Relaxed crystal structures

SrSnP2 (P212121), relaxed in r2SCAN+rVV10:
{"group": "P2_12_12_1", "cell": {"a": 7.003, "b": 7.099, "c": 8.639}, "sites": [["Sr", "4a", 0.0722, 0.239, 0.364], ["Sn", "4a", 0.0139, 0.2725, 0.8735], ["P", "4a", 0.188, 0.0611, 0.6885], ["P", "4a", 0.2365, 0.4364, 0.054]]}

SrSnSb2 (P212121), relaxed in r2SCAN+rVV10:
{"group": "P2_12_12_1", "cell": {"a": 7.555, "b": 7.998, "c": 8.945}, "sites": [["Sr", "4a", 0.0463, 0.2108, 0.2888], ["Sn", "4a", 0.0209, 0.2705, 0.8586], ["Sb", "4a", 0.1775, 0.0766, 0.6308], ["Sb", "4a", 0.2758, 0.4574, 0.0159]]}

SnSiP2 (P212121), relaxed in r2SCAN+rVV10:
{"group": "P2_12_12_1", "cell": {"a": 6.587, "b": 6.521, "c": 7.816}, "sites": [["Sn", "4a", 0.0812, 0.254, 0.3809], ["Si", "4a", 0.0086, 0.2753, 0.8771], ["P", "4a", 0.1773, 0.0474, 0.7131], ["P", "4a", 0.2348, 0.4205, 0.0553]]}

ZnSnN2 (P3m1), relaxed in r2SCAN+rVV10:
{"group": "P3m1", "cell": {"a": 3.222, "c": 5.373}, "sites": [["Sn", "1a", 0, 0, 0], ["N", "1b", "1/3", "2/3", 0.186], ["Zn", "1b", "1/3", "2/3", 0.5437], ["N", "1c", "2/3", "1/3", 0.7427]]}
